Relaxed structures from a DFT study of F on O's site in amorphous In-Ga-Zn oxide (In:Ga:Zn = 1:1:4)

They can include metastable forms and reference structures, such as a clean host or a free molecule. Learned potentials proposed many of the starting structures, and made any amorphous part.

A periodic cell (Ga12In12O84Zn48), relaxed in r2SCAN:
156
Lattice="12.5209 0 0 0 12.5209 0 0 0 12.5209" pbc="T T T"
O 5.933 4.365 0.053
Ga 7.576 7.656 0.136
O 8.81 8.99 0.076
Zn 7.723 10.563 0.148
Zn 11.232 2.057 0.208
O 3.039 3.559 0.487
O 5.273 0.94 0.611
In 9.866 5.246 0.578
Zn 12.395 7.312 0.622
O 5.959 8.463 0.55
Ga 3.684 1.814 0.767
O 8.421 3.769 0.851
O 0.561 2.405 1.04
In 0.984 0.318 1.102
O 0.675 5.558 1.085
In 2.168 9.423 1.07
O 8.124 6.461 1.452
O 10.384 1.761 1.927
O 10.949 11.161 1.866
In 9.309 12.468 1.935
In 6.662 4.759 1.961
O 7.494 11.18 1.956
O 1.997 11.273 1.992
Zn 6.297 0.235 2.055
O 0.171 8.595 2.138
In 5.14 8.169 2.436
O 10.631 5.252 2.521
O 3.103 8.303 2.516
O 3.135 1.565 2.559
Zn 8.829 2.831 2.575
Ga 12.449 5.173 2.682
Zn 1.523 2.492 2.84
O 7.855 1.145 2.871
O 5.345 6.177 2.868
Ga 11.422 9.732 2.859
Zn 8.381 7.39 3.079
O 5.218 3.536 3.236
Zn 3.217 12.12 3.203
O 0.4 0.723 3.289
O 9.748 9.061 3.433
Zn 1.528 7.771 3.522
Zn 7.997 10.151 3.49
O 5.044 0.111 3.626
Zn 11.403 1.938 3.625
O 8.004 4.315 3.602
O 6.875 8.536 3.599
O 0.218 3.564 3.68
Ga 4.849 1.946 4.049
Zn 4.271 5.103 3.965
O 0.458 6.276 4.06
Zn 9.725 5.109 4.227
O 12.281 10.319 4.404
Ga 0.602 11.964 4.591
O 9.853 2.124 4.724
Zn 8.253 0.908 4.818
O 8.919 6.809 4.834
O 4.835 9.797 4.87
O 7.695 11.338 4.969
O 2.428 11.774 5.048
Zn 6.866 3.881 5.127
Zn 10.11 8.288 5.116
Zn 5.739 11.494 5.092
O 6.437 1.972 5.199
O 2.711 5.04 5.194
O 3.587 2.222 5.432
O 1.969 8.449 5.362
Zn 6.107 8.553 5.416
In 0.534 4.655 5.504
O 10.931 4.836 5.812
Zn 0.234 9.098 5.844
Zn 3.159 9.956 5.776
O 5.235 4.812 5.975
O 12.237 0.069 6.071
Zn 9.873 3.21 6.297
Ga 3.595 3.82 6.328
Zn 2.427 6.777 6.253
Zn 3.217 0.559 6.413
Zn 8.173 6.193 6.495
O 11.273 8.018 6.498
O 8.123 4.274 6.578
O 5.121 0.001 6.736
O 8.178 0.635 6.867
Ga 6.428 1.303 6.939
O 6.668 7.477 6.856
Zn 8.197 11.155 6.875
O 0.766 3.228 7.01
O 9.992 10.442 7.169
O 0.873 6.132 7.331
Ga 5.372 6.136 7.301
O 3.921 7.202 7.323
Ga 11.576 11.351 7.314
Zn 0.401 1.406 7.397
In 11.131 6.12 7.514
O 0.434 10.107 7.574
O 3.493 10.325 7.709
O 6.747 10.479 8.029
O 2.171 0.675 8.052
O 3.306 4.001 8.102
O 9.171 6.671 8.071
Zn 9.634 0.79 8.248
O 9.8 2.678 8.15
O 6.269 2.495 8.258
Zn 0.641 8.079 8.305
Zn 10.075 8.754 8.254
Zn 7.915 3.469 8.382
Zn 1.913 11.209 8.406
Zn 5.025 11.403 8.393
O 11.629 0.25 8.555
Zn 6.912 8.572 8.58
Zn 3.73 8.618 8.659
In 1.251 4.359 8.787
O 6.048 5.472 8.876
Zn 5.043 3.746 9.036
O 11.616 4.829 9.085
O 11.507 7.659 9.182
Zn 8.241 6.051 9.607
O 2.025 8.381 9.558
O 8.631 8.929 9.563
O 8.923 12.162 9.557
O 5.331 8.465 9.772
Zn 7.784 10.695 9.781
In 2.86 1.573 9.971
In 10.465 3.433 10.038
O 4.345 12.474 9.966
O 1.163 2.758 10.234
O 8.478 4.189 10.158
O 1.38 11.362 10.259
Zn 12.227 12.518 10.354
Zn 11.855 6.224 10.528
Zn 5.557 6.627 10.506
O 4.32 2.973 10.619
O 1.171 5.515 10.657
Zn 0.725 9.536 10.691
O 10.422 1.618 10.959
Zn 2.346 7.043 11.008
O 11.386 9.9 11.005
Ga 8.866 0.663 11.056
O 7.371 6.699 11.139
Zn 9.985 8.575 11.088
O 7.319 1.579 11.171
O 6.5 10.996 11.238
Zn 5.788 0.413 11.282
O 3.944 6.046 11.287
Zn 3.081 11.577 11.296
Zn 5.25 9.473 11.496
Zn 7.391 3.407 11.712
Ga 4.254 4.35 11.894
O 11.253 4.02 11.974
O 10.778 6.877 12.031
O 2.594 0.786 12.139
O 1.247 8.254 12.131
O 12.066 0.081 12.232
In 1.005 3.948 12.165
O 3.576 10.026 12.19
Zn 10.915 11.008 12.426
O 9.156 11.991 12.424

A periodic cell (FGa12In12O83Zn48, charge +1), relaxed in r2SCAN:
156
Lattice="12.5209 0 0 0 12.5209 0 0 0 12.5209" pbc="T T T"
O 5.93 4.365 0.029
Ga 7.583 7.657 0.103
O 8.816 8.987 0.067
Zn 7.767 10.576 0.131
Zn 11.168 2.081 0.208
O 3.03 3.617 0.45
O 5.958 8.457 0.511
O 5.245 0.979 0.609
In 9.851 5.259 0.559
Zn 12.444 7.22 0.743
Ga 3.683 1.9 0.764
O 8.419 3.76 0.833
O 0.368 2.708 1.109
O 0.724 5.479 1.08
In 2.166 9.472 1.097
In 1.063 0.592 1.293
O 8.152 6.467 1.439
In 6.67 4.733 1.928
O 7.477 11.211 1.935
O 10.948 11.201 1.93
Zn 6.292 0.271 2.026
O 10.408 1.735 1.982
O 1.912 11.291 2.018
In 9.284 12.478 1.956
Ga 12.473 4.259 2.179
O 0.14 8.569 2.205
O 2.872 1.413 2.387
O 10.728 4.819 2.446
In 5.127 8.123 2.371
O 3.102 8.312 2.521
Zn 8.869 2.854 2.572
O 5.344 6.139 2.822
O 7.829 1.181 2.895
Ga 11.388 9.736 2.874
O 5.096 3.469 3.107
Zn 8.338 7.424 3.062
Zn 3.233 12.039 3.174
O 9.701 9.09 3.438
O 0.44 0.754 3.462
Zn 1.495 7.897 3.533
Zn 7.942 10.172 3.477
O 5.015 0.152 3.617
O 7.983 4.33 3.588
O 6.824 8.547 3.578
Zn 11.389 1.851 3.736
Zn 1.872 2.23 3.803
O 0.37 3.435 3.798
Zn 4.2 5.077 3.851
Ga 4.966 1.956 4.083
Zn 9.799 5.109 4.123
F 0.381 6.363 4.099
O 12.257 10.267 4.441
Ga 0.576 11.887 4.661
Zn 8.253 0.919 4.829
O 9.829 2.147 4.758
O 8.968 6.781 4.76
O 4.802 9.854 4.887
O 7.667 11.361 4.963
Zn 6.889 3.963 5.145
O 2.647 5.073 5.094
Zn 10.094 8.305 5.106
Zn 5.72 11.527 5.105
O 2.418 11.772 5.058
O 3.396 2.244 5.225
O 6.412 2.055 5.261
O 1.935 8.451 5.373
Zn 6.052 8.582 5.393
In 0.46 4.669 5.479
O 10.898 4.883 5.79
Zn 3.139 9.955 5.809
O 5.179 4.803 5.918
Zn 0.217 9.09 5.921
O 12.184 0.041 6.103
Ga 3.513 3.86 6.238
Zn 9.848 3.271 6.306
Zn 2.363 6.792 6.309
Zn 3.188 0.551 6.407
Zn 8.193 6.243 6.44
O 11.231 8.053 6.516
O 8.106 4.33 6.601
O 5.086 0.067 6.728
O 6.65 7.491 6.807
O 8.158 0.646 6.862
O 0.768 3.167 6.927
Zn 8.167 11.168 6.873
Ga 6.43 1.323 6.99
O 0.828 5.996 7.207
Ga 5.351 6.15 7.242
O 9.95 10.452 7.207
O 3.899 7.223 7.304
Zn 0.361 1.392 7.418
Ga 11.509 11.386 7.39
In 11.154 6.169 7.521
O 0.409 10.181 7.611
O 3.456 10.354 7.729
O 2.172 0.704 8.042
O 3.274 3.958 8.017
O 9.162 6.716 8.034
O 6.707 10.51 8.02
O 9.763 2.697 8.142
Zn 9.944 8.732 8.239
Zn 9.603 0.818 8.261
O 6.264 2.512 8.299
Zn 7.883 3.529 8.391
Zn 4.995 11.433 8.403
Zn 1.917 11.267 8.473
O 11.62 0.292 8.61
Zn 0.437 8.47 8.598
Zn 6.862 8.598 8.558
In 1.211 4.341 8.698
Zn 3.69 8.628 8.659
O 6.014 5.504 8.827
Zn 5.008 3.794 8.98
O 11.598 4.839 9.057
O 11.405 7.667 9.244
O 8.893 12.172 9.548
Zn 8.257 6.107 9.592
O 2.008 8.456 9.614
O 8.571 8.929 9.595
O 5.299 8.503 9.763
Zn 7.755 10.704 9.782
In 2.874 1.609 9.946
In 10.44 3.44 10.012
O 4.339 12.506 9.98
O 8.47 4.231 10.146
O 1.117 2.742 10.17
O 1.373 11.46 10.313
Zn 12.271 0.191 10.443
Zn 5.548 6.66 10.466
O 4.279 3.053 10.568
O 1.187 5.535 10.561
Zn 11.835 6.181 10.566
O 10.448 1.607 10.942
Zn 0.813 9.662 10.899
Zn 2.325 7.068 11.014
Ga 8.875 0.655 11.059
O 7.353 6.676 11.129
Zn 10.063 8.623 11.133
O 11.447 9.963 11.097
O 7.338 1.583 11.194
Zn 5.795 0.435 11.286
O 3.943 6.105 11.285
O 6.5 11.023 11.259
Zn 3.066 11.692 11.391
Zn 5.228 9.514 11.494
Zn 7.39 3.427 11.682
O 11.228 4.08 11.895
Ga 4.256 4.405 11.868
In 1.06 3.962 12.018
O 2.559 0.925 12.115
O 10.823 6.896 12.089
O 1.253 8.239 12.208
O 3.556 10.089 12.2
O 12.175 0.236 12.366
O 9.211 12.008 12.436
Zn 11.04 11.139 12.49

A periodic cell (FGa12In12O83Zn48, charge +1), relaxed in HSE06:
156
Lattice="12.5209 0 0 0 12.5209 0 0 0 12.5209" pbc="T T T"
O 5.928 4.346 0.043
O 8.811 8.98 0.05
Ga 7.588 7.648 0.087
Zn 7.774 10.574 0.14
Zn 11.174 2.086 0.201
O 3.033 3.608 0.435
O 5.969 8.451 0.502
O 5.234 0.971 0.616
In 9.869 5.262 0.569
Ga 3.678 1.894 0.761
O 8.43 3.783 0.825
Zn 12.461 7.224 0.76
O 0.37 2.712 1.102
O 0.732 5.472 1.078
In 2.202 9.481 1.101
In 1.065 0.595 1.286
O 8.156 6.473 1.432
In 6.679 4.741 1.919
O 7.488 11.215 1.94
O 10.917 11.194 1.945
In 9.281 12.485 1.946
Zn 6.287 0.267 2.035
O 10.401 1.734 1.973
O 1.917 11.297 1.994
Ga 12.48 4.259 2.175
O 0.133 8.574 2.225
In 5.135 8.092 2.335
O 2.856 1.415 2.377
O 10.74 4.825 2.443
Zn 8.853 2.847 2.548
O 3.125 8.326 2.522
O 5.342 6.126 2.8
O 7.838 1.171 2.891
Ga 11.381 9.739 2.886
O 5.099 3.461 3.115
Zn 8.337 7.439 3.055
Zn 3.214 12.052 3.182
O 0.437 0.751 3.46
Zn 1.503 7.911 3.531
O 9.702 9.083 3.45
Zn 7.937 10.171 3.481
O 5.005 0.164 3.618
O 7.977 4.32 3.571
O 6.805 8.547 3.558
Zn 11.384 1.861 3.716
Zn 1.866 2.229 3.798
O 0.372 3.445 3.796
Zn 4.199 5.062 3.833
Ga 4.963 1.957 4.096
Zn 9.795 5.096 4.12
F 0.399 6.362 4.109
O 12.248 10.284 4.444
O 8.957 6.765 4.746
Ga 0.566 11.899 4.669
Zn 8.26 0.923 4.831
O 9.84 2.141 4.767
O 4.804 9.87 4.919
O 7.665 11.362 4.966
Zn 6.886 3.956 5.135
O 2.642 5.07 5.085
Zn 10.103 8.259 5.101
Zn 5.717 11.541 5.108
O 2.406 11.782 5.061
O 3.393 2.251 5.227
O 6.412 2.05 5.262
O 1.926 8.458 5.374
Zn 6.047 8.576 5.373
In 0.454 4.66 5.486
O 10.902 4.887 5.794
Zn 3.137 9.957 5.818
O 5.173 4.814 5.909
Zn 0.208 9.105 5.916
O 12.191 0.037 6.12
Ga 3.513 3.872 6.227
Zn 9.852 3.274 6.31
Zn 2.352 6.787 6.295
Zn 3.188 0.559 6.414
Zn 8.191 6.243 6.441
O 11.24 8.042 6.518
O 8.104 4.33 6.586
O 5.085 0.082 6.735
O 6.64 7.488 6.796
O 8.156 0.65 6.867
O 0.746 3.171 6.938
Zn 8.173 11.175 6.873
Ga 6.434 1.326 6.989
O 0.823 5.985 7.207
Ga 5.339 6.158 7.233
O 9.955 10.456 7.22
O 3.887 7.223 7.293
Zn 0.367 1.389 7.436
Ga 11.512 11.382 7.398
In 11.16 6.163 7.527
O 0.403 10.174 7.617
O 3.449 10.356 7.742
O 3.262 3.972 7.998
O 9.173 6.705 8.025
O 6.71 10.524 8.025
O 2.178 0.71 8.057
O 9.766 2.698 8.147
Zn 9.944 8.723 8.239
Zn 9.607 0.82 8.27
O 6.264 2.52 8.285
Zn 7.888 3.527 8.378
Zn 4.989 11.438 8.399
Zn 6.844 8.614 8.549
Zn 1.91 11.271 8.478
O 11.622 0.278 8.621
Zn 0.429 8.457 8.594
In 1.208 4.34 8.698
Zn 3.669 8.62 8.659
O 5.993 5.511 8.813
Zn 4.996 3.794 8.957
O 11.596 4.831 9.057
O 11.399 7.658 9.252
Zn 8.263 6.109 9.591
O 1.991 8.439 9.623
O 8.563 8.921 9.581
O 8.89 12.183 9.558
O 5.285 8.505 9.756
Zn 7.768 10.702 9.778
In 2.885 1.617 9.961
In 10.431 3.445 10.013
O 4.338 12.517 9.987
O 8.473 4.234 10.133
O 1.149 2.76 10.173
O 1.378 11.44 10.321
Zn 5.538 6.662 10.448
Zn 12.277 0.146 10.451
O 4.278 3.067 10.555
O 1.186 5.527 10.563
Zn 11.833 6.164 10.574
O 10.435 1.624 10.946
Zn 0.822 9.643 10.914
Zn 2.323 7.055 11.028
Ga 8.875 0.66 11.064
O 7.345 6.674 11.118
Zn 10.081 8.622 11.139
O 11.461 9.964 11.12
O 7.343 1.583 11.21
Zn 5.803 0.43 11.297
O 3.95 6.101 11.303
O 6.514 11.02 11.26
Zn 3.069 11.695 11.385
Zn 5.236 9.52 11.49
Zn 7.399 3.432 11.68
O 11.228 4.092 11.886
Ga 4.265 4.401 11.867
In 1.067 3.962 12.017
O 2.555 0.925 12.113
O 10.835 6.889 12.106
O 1.28 8.246 12.24
O 3.569 10.1 12.205
O 12.175 0.236 12.373
O 9.21 12.014 12.439
Zn 11.035 11.143 12.509

A periodic cell (Ga12In12O84Zn48), relaxed in HSE06:
156
Lattice="12.5209 0 0 0 12.5209 0 0 0 12.5209" pbc="T T T"
O 5.933 4.34 0.069
Ga 7.586 7.644 0.117
O 8.808 8.982 0.056
Zn 11.234 2.056 0.204
Zn 7.729 10.558 0.157
O 3.039 3.554 0.47
O 5.973 8.454 0.533
O 5.261 0.934 0.613
In 9.888 5.249 0.59
Zn 12.41 7.313 0.641
Ga 3.679 1.813 0.764
O 8.436 3.791 0.844
O 0.559 2.402 1.022
In 1 0.328 1.085
O 0.672 5.545 1.092
In 2.197 9.433 1.075
O 8.126 6.465 1.445
O 10.374 1.757 1.921
O 10.906 11.149 1.886
In 9.299 12.474 1.925
In 6.671 4.758 1.953
O 7.497 11.186 1.958
O 1.999 11.281 1.965
Zn 6.289 0.234 2.061
O 0.162 8.602 2.159
In 5.144 8.123 2.385
O 3.095 1.548 2.528
O 10.639 5.258 2.525
O 3.122 8.309 2.51
Zn 8.815 2.824 2.554
Ga 12.454 5.171 2.692
Zn 1.496 2.485 2.828
O 5.335 6.151 2.837
O 7.859 1.138 2.87
Ga 11.409 9.734 2.873
Zn 8.377 7.407 3.07
O 5.217 3.514 3.229
Zn 3.194 12.144 3.21
O 0.386 0.714 3.283
O 9.741 9.055 3.447
Zn 1.525 7.787 3.52
Zn 7.977 10.149 3.491
O 5.035 0.131 3.63
Zn 11.393 1.939 3.616
O 7.997 4.307 3.587
O 6.844 8.532 3.575
O 0.213 3.565 3.687
Zn 4.266 5.075 3.942
Ga 4.88 1.948 4.082
O 0.479 6.265 4.062
Zn 9.719 5.104 4.224
O 12.267 10.332 4.41
Ga 0.589 11.973 4.597
O 9.86 2.122 4.737
Zn 8.265 0.91 4.823
O 8.904 6.798 4.821
O 4.837 9.822 4.91
O 7.694 11.339 4.97
O 2.413 11.786 5.049
Zn 6.875 3.885 5.128
Zn 10.112 8.25 5.115
Zn 5.737 11.512 5.097
O 6.455 1.974 5.214
O 2.706 5.035 5.184
O 3.601 2.229 5.439
O 1.958 8.454 5.361
Zn 6.093 8.548 5.395
In 0.53 4.65 5.507
O 10.937 4.847 5.818
Zn 0.226 9.111 5.846
Zn 3.153 9.96 5.782
O 5.232 4.822 5.963
O 12.241 0.07 6.085
Zn 2.414 6.772 6.241
Zn 9.883 3.217 6.305
Ga 3.595 3.833 6.319
Zn 3.219 0.567 6.419
Zn 8.173 6.202 6.499
O 11.277 8.009 6.5
O 8.131 4.282 6.572
O 5.125 0.019 6.745
O 6.659 7.478 6.845
O 8.183 0.635 6.877
Zn 8.204 11.161 6.873
Ga 6.441 1.303 6.95
O 0.755 3.235 7.014
O 10 10.445 7.175
O 0.867 6.128 7.332
Ga 5.362 6.145 7.288
O 3.914 7.208 7.301
Ga 11.579 11.349 7.319
Zn 0.408 1.404 7.415
In 11.137 6.116 7.524
O 0.431 10.104 7.578
O 3.486 10.329 7.721
O 6.753 10.493 8.035
O 2.179 0.683 8.066
O 3.298 4.026 8.084
O 9.183 6.665 8.066
O 6.275 2.506 8.25
O 9.807 2.676 8.158
Zn 10.073 8.746 8.247
Zn 9.644 0.789 8.261
Zn 0.63 8.068 8.317
Zn 7.925 3.469 8.372
Zn 1.908 11.214 8.411
Zn 5.021 11.407 8.388
O 11.636 0.234 8.567
Zn 6.898 8.588 8.569
Zn 3.711 8.61 8.652
In 1.251 4.358 8.785
O 6.031 5.483 8.859
Zn 5.034 3.751 9.014
O 11.615 4.82 9.085
O 11.498 7.65 9.194
Zn 8.247 6.052 9.606
O 2.017 8.359 9.566
O 8.629 8.923 9.552
O 8.926 12.169 9.569
O 5.319 8.469 9.761
Zn 7.797 10.695 9.778
In 2.872 1.582 9.984
In 10.46 3.435 10.041
O 4.344 12.484 9.971
O 8.484 4.191 10.147
O 1.194 2.776 10.231
O 1.389 11.338 10.268
Zn 12.229 12.45 10.364
Zn 11.852 6.205 10.536
Zn 5.547 6.632 10.484
O 4.318 2.991 10.603
O 1.171 5.508 10.658
Zn 0.737 9.518 10.712
O 10.408 1.635 10.968
Zn 2.345 7.029 11.024
O 11.401 9.912 11.023
Ga 8.866 0.666 11.063
O 7.362 6.696 11.126
Zn 10.002 8.582 11.083
O 7.324 1.578 11.183
O 6.513 10.993 11.239
Zn 5.796 0.409 11.291
O 3.955 6.048 11.311
Zn 3.089 11.58 11.292
Zn 5.257 9.479 11.489
Zn 7.403 3.411 11.711
Ga 4.263 4.348 11.895
O 11.257 4.032 11.964
O 10.79 6.872 12.046
O 2.595 0.791 12.125
O 12.069 0.075 12.242
In 1.007 3.949 12.16
O 1.268 8.258 12.163
O 3.585 10.031 12.192
O 9.153 11.996 12.428
Zn 10.909 11.011 12.45

A periodic cell (FGa12In12O83Zn48, charge -1), relaxed in r2SCAN:
156
Lattice="12.5209 0 0 0 12.5209 0 0 0 12.5209" pbc="T T T"
O 5.919 4.354 0.078
Ga 7.593 7.67 0.082
Zn 7.818 10.577 0.083
Zn 11.146 2.085 0.217
O 3.014 3.626 0.444
O 5.963 8.445 0.549
O 5.195 0.92 0.602
In 9.849 5.276 0.589
Ga 3.674 1.905 0.738
Zn 12.431 7.25 0.77
O 8.424 3.78 0.874
O 0.333 2.719 1.109
O 0.671 5.472 1.109
In 2.227 9.453 1.118
In 1.049 0.594 1.282
O 8.149 6.486 1.427
O 7.495 11.205 1.885
O 10.927 11.168 1.946
Zn 6.315 0.277 2.002
O 10.427 1.741 1.998
In 6.653 4.753 1.972
O 1.93 11.298 1.974
In 9.282 12.497 1.958
Ga 12.403 4.26 2.202
O 0.184 8.6 2.226
O 2.845 1.435 2.36
O 10.652 4.791 2.526
In 5.196 8.133 2.48
Zn 8.932 2.935 2.649
O 3.154 8.369 2.6
O 7.822 1.259 2.81
O 5.308 6.126 2.887
Ga 11.383 9.712 2.928
O 5.073 3.474 3.133
Zn 8.476 7.312 3.118
Zn 3.247 12.055 3.108
O 0.446 0.735 3.441
O 9.738 9.009 3.418
Zn 8.046 10.135 3.42
O 6.971 8.475 3.523
O 5.004 0.158 3.574
O 7.957 4.401 3.65
Zn 1.508 7.946 3.57
Zn 11.391 1.824 3.756
Zn 1.843 2.238 3.789
O 0.332 3.433 3.812
Zn 4.219 5.069 4
Ga 4.928 1.952 4.087
F 0.346 6.407 4.081
Zn 9.704 5.44 4.2
O 12.265 10.295 4.468
Ga 0.648 11.871 4.641
O 9.809 2.128 4.738
O 7.636 11.488 4.736
Zn 8.207 0.928 4.765
O 4.952 9.711 4.936
Zn 5.706 11.477 5.022
O 2.489 11.689 4.994
O 2.569 5.081 5.136
Zn 9.638 7.989 5.144
O 6.381 2.038 5.244
O 3.33 2.186 5.2
Zn 6.787 3.962 5.156
O 1.874 8.467 5.426
In 0.377 4.737 5.455
Zn 6.502 8.693 5.477
O 10.834 4.918 5.81
Zn 3.241 9.86 5.777
Zn 0.09 9.07 5.944
O 5.024 4.666 5.966
O 12.407 0.144 6.109
O 8.332 9.034 6.171
Zn 9.781 3.284 6.269
Ga 3.21 3.744 6.316
Zn 2.3 6.806 6.342
Zn 3.189 0.465 6.355
Zn 8.132 6.239 6.434
O 11.053 8.109 6.507
O 8.045 4.304 6.58
Zn 8.139 11.026 6.617
O 5.065 0.009 6.665
O 8.095 0.563 6.789
O 1.077 3.224 6.803
O 6.486 7.265 6.834
Ga 6.406 1.255 6.954
O 0.741 6.006 7.211
Ga 5.208 6.004 7.291
O 10.015 10.935 7.321
Zn 0.521 1.501 7.448
Ga 11.679 11.558 7.419
O 3.733 7.032 7.524
In 11.106 6.247 7.604
O 0.415 10.192 7.631
O 3.466 10.304 7.712
Zn 9.66 8.98 7.783
O 2.264 0.689 8.038
O 9.099 6.543 8.045
O 6.671 10.534 7.995
Zn 9.544 0.651 8.139
O 9.727 2.584 8.087
O 3.278 3.905 8.125
O 6.267 2.401 8.31
Zn 7.874 3.45 8.364
Zn 6.832 8.582 8.41
Zn 4.993 11.414 8.389
Zn 1.968 11.238 8.492
O 11.789 0.459 8.638
In 1.231 4.404 8.725
Zn 0.253 8.592 8.735
Zn 3.646 8.593 8.691
O 5.97 5.407 8.876
Zn 5.04 3.689 9.014
O 11.617 4.76 9.012
O 11.352 7.585 9.372
O 8.596 8.946 9.395
Zn 8.172 6.028 9.586
O 1.933 8.481 9.627
O 8.861 12.204 9.591
O 5.302 8.498 9.74
Zn 7.748 10.699 9.694
In 2.902 1.619 9.937
In 10.422 3.385 9.945
O 4.35 12.5 9.975
O 8.444 4.146 10.134
O 1.139 2.748 10.156
O 1.419 11.468 10.323
Zn 5.525 6.659 10.43
Zn 12.34 0.242 10.465
O 4.327 3.003 10.64
O 1.179 5.533 10.59
Zn 11.79 6.084 10.64
Zn 10.076 8.606 10.856
O 10.442 1.626 10.983
Zn 2.308 7.08 10.998
Zn 0.861 9.687 10.966
Ga 8.875 0.67 11.083
O 7.324 6.646 11.131
O 11.486 9.949 11.085
O 6.517 11.004 11.227
Zn 5.811 0.402 11.283
O 7.333 1.572 11.3
O 3.926 6.104 11.285
Zn 3.104 11.701 11.408
Zn 5.268 9.487 11.499
Zn 7.398 3.43 11.728
O 11.218 4.123 11.837
Ga 4.262 4.415 11.879
In 1.045 3.962 12.036
O 2.539 0.933 12.1
O 10.83 6.894 12.161
O 3.578 10.076 12.183
O 1.288 8.229 12.251
O 12.168 0.212 12.37
O 8.826 8.979 12.364
O 9.249 12.014 12.444
Zn 11.036 11.087 12.498

A periodic cell (FGa12In12O83Zn48, charge -1), relaxed in HSE06:
156
Lattice="12.5209 0 0 0 12.5209 0 0 0 12.5209" pbc="T T T"
O 5.92 4.33 0.082
Ga 7.61 7.656 0.064
Zn 7.827 10.568 0.089
Zn 11.155 2.086 0.213
O 3.02 3.614 0.428
O 5.985 8.436 0.534
O 5.188 0.919 0.61
In 9.867 5.276 0.599
Ga 3.669 1.899 0.746
Zn 12.446 7.249 0.791
O 8.436 3.798 0.863
O 0.338 2.721 1.103
O 0.691 5.463 1.11
In 2.257 9.46 1.127
In 1.051 0.594 1.282
O 8.154 6.487 1.42
O 7.507 11.206 1.886
In 9.279 12.499 1.944
Zn 6.31 0.268 2.012
O 10.418 1.737 1.988
In 6.66 4.754 1.955
O 10.9 11.159 1.959
O 1.933 11.301 1.955
Ga 12.418 4.258 2.197
O 0.178 8.606 2.248
O 2.827 1.435 2.357
In 5.204 8.097 2.43
O 10.671 4.793 2.516
Zn 8.913 2.923 2.625
O 3.178 8.374 2.597
O 7.83 1.245 2.804
O 5.303 6.109 2.849
Ga 11.373 9.713 2.938
O 5.064 3.463 3.128
Zn 8.454 7.317 3.119
Zn 3.225 12.065 3.123
O 0.441 0.732 3.44
O 9.731 9.006 3.419
Zn 8.03 10.131 3.427
O 6.939 8.476 3.513
O 4.99 0.169 3.573
O 7.948 4.392 3.625
Zn 1.517 7.949 3.566
Zn 11.385 1.838 3.735
Zn 1.834 2.236 3.792
O 0.332 3.44 3.813
Zn 4.222 5.057 3.982
Ga 4.917 1.956 4.093
F 0.359 6.401 4.089
Zn 9.716 5.412 4.194
O 12.246 10.313 4.475
O 9.815 2.118 4.743
O 7.627 11.493 4.735
Ga 0.634 11.882 4.652
Zn 8.208 0.93 4.765
O 4.952 9.735 4.98
Zn 5.697 11.494 5.025
O 2.472 11.7 4.999
Zn 6.789 3.957 5.146
O 2.56 5.084 5.124
Zn 9.652 8.013 5.15
O 6.37 2.039 5.239
O 3.324 2.197 5.206
O 1.864 8.473 5.423
In 0.374 4.731 5.465
Zn 6.493 8.688 5.471
O 10.844 4.915 5.819
Zn 3.237 9.859 5.793
O 5.022 4.687 5.944
Zn 0.085 9.085 5.943
O 12.419 0.146 6.129
O 8.328 9.044 6.167
Zn 9.787 3.279 6.271
Ga 3.205 3.765 6.302
Zn 2.287 6.802 6.333
Zn 3.18 0.475 6.362
Zn 8.126 6.23 6.446
O 11.059 8.108 6.527
O 8.046 4.294 6.567
Zn 8.129 11.034 6.613
O 5.055 0.025 6.671
O 8.077 0.573 6.788
O 1.072 3.23 6.813
O 6.488 7.267 6.831
Ga 6.396 1.264 6.946
O 0.733 6.004 7.213
Ga 5.197 6.019 7.276
O 10.014 10.97 7.314
Ga 11.684 11.561 7.429
Zn 0.529 1.502 7.475
O 3.737 7.066 7.483
In 11.103 6.241 7.615
O 0.402 10.185 7.644
O 3.451 10.312 7.729
Zn 9.655 9.003 7.763
O 9.106 6.522 8.046
O 6.666 10.547 8.002
Zn 9.531 0.637 8.131
O 2.274 0.698 8.06
O 9.738 2.57 8.089
O 3.272 3.974 8.097
O 6.256 2.413 8.294
Zn 7.883 3.426 8.35
Zn 6.829 8.596 8.404
Zn 4.981 11.419 8.384
Zn 1.954 11.246 8.501
O 11.81 0.44 8.659
In 1.233 4.41 8.728
Zn 0.257 8.566 8.733
Zn 3.634 8.592 8.693
O 5.951 5.421 8.859
Zn 5.023 3.7 8.986
O 11.62 4.746 9.009
O 11.355 7.568 9.385
O 8.601 8.956 9.375
Zn 8.164 6.003 9.579
O 1.926 8.461 9.641
O 8.865 12.21 9.598
O 5.295 8.5 9.735
Zn 7.75 10.707 9.688
In 10.423 3.38 9.941
In 2.909 1.615 9.965
O 4.349 12.505 9.989
O 8.449 4.13 10.119
O 1.176 2.77 10.157
O 1.433 11.444 10.341
Zn 5.518 6.661 10.418
Zn 12.347 0.177 10.479
O 4.319 3.02 10.616
O 1.178 5.527 10.595
Zn 11.785 6.066 10.653
Zn 10.088 8.623 10.835
O 10.432 1.64 10.99
Zn 2.306 7.065 11.023
Zn 0.87 9.663 10.98
Ga 8.881 0.67 11.085
O 7.32 6.645 11.116
O 11.501 9.961 11.091
O 6.529 11.001 11.233
Zn 5.819 0.396 11.298
O 7.34 1.563 11.311
O 3.936 6.1 11.305
Zn 3.114 11.697 11.414
Zn 5.277 9.489 11.495
Zn 7.41 3.422 11.725
O 11.223 4.131 11.826
Ga 4.27 4.407 11.876
In 1.053 3.962 12.034
O 2.538 0.929 12.106
O 10.845 6.881 12.189
O 3.597 10.081 12.203
O 1.312 8.236 12.285
O 8.828 8.971 12.34
O 12.169 0.209 12.383
O 9.25 12.015 12.443
Zn 11.031 11.083 12.514
